Relaxed point defects in YSc3O6 (Ia-3)

Each is one defect in a periodic cell, named by the atoms that it adds and removes. Nearby atoms may have rearranged, and its site needn't be the most stable one. Unless it was free, the lattice is the bulk crystal's, which may come from another functional.

One interstitial Ni atom (NiO48Sc24Y8), relaxed in r2SCAN with the lattice free:
81
Lattice="-10.0575 0.013 -0.013 0.013 -10.0575 -0.013 0.013 0.013 10.0575" pbc="T T T"
Y -5.003 -10.047 -0.016
Sc -2.485 -7.832 -0.013
Sc -7.554 -7.268 -0.003
Y -5.049 -5.03 -0.002
Sc -2.535 -2.828 0.002
Y -0.017 -0.029 0
Sc -7.538 -2.15 0.157
O -6.505 -8.734 1.017
O -3.539 -6.347 1
O -1.506 -1.338 1.037
O -8.553 -3.674 1.106
O -1.006 -8.576 1.304
O -9.033 -6.476 1.283
O -4.01 -3.546 1.318
O -1.302 -4.013 1.446
O -6.012 -1.445 1.374
O -3.68 -9.015 1.476
O -6.358 -6.067 1.487
O -8.741 -1.005 1.522
Sc -5.011 -7.537 2.189
Sc -0.016 -2.534 2.237
Sc -7.213 -10.029 2.522
Sc -2.195 -10.049 2.494
Sc -7.848 -5.032 2.516
Sc -2.794 -5.03 2.479
Sc 0.007 -7.522 2.788
Sc -5.016 -2.515 2.827
O -8.721 -8.997 3.507
O -1.31 -6.044 3.533
O -6.353 -3.993 3.524
O -3.699 -1.022 3.538
O -6.042 -8.568 3.68
O -3.977 -6.52 3.674
O -9.04 -3.526 3.728
O -1.036 -1.485 3.704
O -1.482 -8.718 3.971
O -8.566 -6.348 3.991
O -3.526 -3.701 3.967
O -6.515 -1.319 4.009
Y 0.01 -10.041 5.003
Sc -7.535 -7.857 4.997
Sc -2.5 -7.232 5.005
Y -5.009 -5.028 4.997
Y 0.007 -5.042 5.043
Sc -7.539 -2.808 5.02
Sc -2.54 -2.193 4.999
Y -5.029 0.004 5.023
O -3.531 -8.724 6.036
O -6.465 -6.404 5.993
O -1.528 -3.708 6.032
O -8.589 -1.299 6.017
O -9.013 -8.555 6.334
O -6.023 -3.556 6.326
O -4.015 -1.482 6.346
O -1.03 -6.53 6.352
O -6.339 -9.04 6.496
O -3.697 -6.06 6.499
O -8.735 -3.997 6.527
O -1.38 -0.979 6.472
Sc -4.992 -7.565 7.207
Sc -0.163 -2.505 7.177
Sc -2.82 -10.04 7.529
Sc -7.17 -5.188 7.519
Sc -2.23 -5.041 7.548
Sc -7.841 0.008 7.533
Sc 0.005 -7.56 7.842
Sc -5.025 -2.506 7.835
Ni -8.065 -3.032 8.059
O -8.694 -6.137 8.534
O -1.311 -9.034 8.56
O -3.734 -4.007 8.553
O -6.332 -0.99 8.583
O -3.96 -8.55 8.715
O -6.025 -6.552 8.722
O -1.112 -3.52 8.701
O -9.03 -1.5 8.729
O -8.546 -8.758 9.021
O -1.439 -6.327 9.027
O -6.533 -3.702 9.024
O -3.53 -1.32 9.02
Y -9.941 -4.908 9.935
